Relaxed structures: GaAs0.9375P0.0625/In0.5Al0.5As0.75P0.25 on GaAs(001)

Each layer is strained to the substrate's lattice, and an alloy is one quasirandom cell.

Bulk In0.5Al0.5As0.75P0.25, strained in its (001) plane (8 Al, 12 As, 8 In and 4 P atoms), relaxed in r2SCAN+rVV10:
32
Lattice="7.9917 0 0 0 7.9917 0 0 0 11.9684" pbc="T T T"
In 7.941 4.066 0.749
Al 4.039 4.033 0.788
In 7.904 7.913 0.787
In 4.067 7.954 0.827
As 2.092 4.114 2.231
As 1.98 7.887 2.35
As 5.891 3.999 2.355
P 5.999 7.986 2.461
In 2.031 2.038 3.811
Al 5.969 1.98 3.757
Al 2.032 5.963 3.805
Al 5.967 6.008 3.757
As 7.977 5.885 5.135
As 4.021 5.998 5.244
As 7.867 2.101 5.252
As 4.134 1.99 5.364
Al 4.078 4.037 6.716
Al 7.908 4.034 6.711
Al 4.076 7.947 6.731
In 7.923 7.953 6.713
As 1.993 4.012 8.007
P 5.996 4.121 8.129
As 2.104 7.979 8.123
P 5.891 7.874 8.233
In 5.956 2.029 9.591
Al 6 5.968 9.636
In 2.037 2.032 9.68
In 1.988 5.963 9.727
P 7.855 6.001 11.091
As 7.965 1.982 11.205
As 4.131 5.893 11.205
As 4.025 2.094 11.325

A superlattice of the two layers (12 Al, 42 As, 24 Ga, 12 In and 6 P atoms), relaxed in r2SCAN:
96
Lattice="7.9917 0 0 0 7.9917 0 0 0 34.8281" pbc="T T T"
Ga 4.013 4.006 0.711
Ga 7.967 4.01 0.71
Ga 4.002 7.979 0.718
Ga 7.981 7.977 0.69
As 1.988 0.001 2.104
As 1.993 3.993 2.097
As 5.992 4.01 2.142
As 6 7.976 2.128
Ga 1.99 1.999 3.519
Ga 5.999 1.994 3.527
Ga 1.995 5.991 3.512
Ga 5.994 5.997 3.552
As 0.001 1.998 4.95
As 3.993 1.997 4.926
As 0.008 5.993 4.94
As 3.985 5.994 4.935
Ga 3.992 0.002 6.338
Ga 3.993 3.994 6.339
Ga 0.002 4.005 6.357
Ga 0.003 7.982 6.356
As 2.004 4.003 7.761
As 5.986 4.005 7.757
As 2.005 7.984 7.758
As 5.985 7.982 7.755
Ga 1.998 1.996 9.149
Ga 5.993 1.996 9.149
Ga 2.042 5.995 9.186
Ga 5.949 5.995 9.187
As 3.993 1.998 10.548
P 3.994 5.993 10.547
As 0.003 1.992 10.559
As 0.001 5.999 10.56
Ga 3.991 4.042 11.909
Ga 3.994 7.946 11.907
Ga 0.006 3.996 11.956
Ga 0.002 7.991 11.981
As 5.981 3.999 13.326
As 2.012 4.004 13.353
As 2.028 7.983 13.363
As 5.964 7.99 13.35
Ga 5.98 5.984 14.74
Ga 2.032 2 14.766
Ga 5.963 2.01 14.75
Ga 2.018 5.992 14.782
As 7.986 1.985 16.112
As 7.974 6.006 16.117
As 4.005 2.073 16.217
As 4.021 5.92 16.193
Al 4.017 4.008 17.695
In 7.974 3.997 17.733
In 4.045 7.981 17.774
In 7.935 7.989 17.775
As 2.118 4.084 19.199
As 5.875 3.987 19.268
As 1.996 7.916 19.338
P 5.989 0.009 19.395
Al 5.957 1.985 20.698
Al 2.037 5.958 20.741
Al 5.967 6.006 20.672
In 2.049 2.045 20.81
As 7.973 5.88 22.058
As 7.855 2.104 22.195
As 4.029 5.996 22.173
As 4.154 1.991 22.333
Al 7.905 4.038 23.644
In 7.924 7.948 23.642
Al 4.083 4.045 23.655
Al 4.081 7.939 23.669
As 1.993 4.018 24.935
P 5.997 4.124 25.06
As 2.106 7.977 25.056
P 5.894 7.871 25.165
In 5.954 2.03 26.515
In 2.045 2.037 26.608
Al 6.001 5.967 26.558
In 1.992 5.961 26.662
P 7.85 5.997 28.005
As 7.964 1.984 28.122
As 4.14 5.88 28.131
As 4.033 2.104 28.26
In 7.927 4.067 29.63
Al 4.048 4.037 29.705
In 4.073 7.948 29.704
In 7.892 7.909 29.66
As 2.071 4.132 31.107
As 1.974 7.869 31.197
As 5.909 4.004 31.277
P 5.998 7.979 31.347
In 1.998 2.027 32.626
Al 5.986 1.964 32.652
Al 2.005 5.976 32.685
Al 5.98 6.023 32.674
As 7.898 2.007 34.149
As 3.995 5.997 34.108
As 7.985 5.982 34.083
As 4.083 1.993 34.161
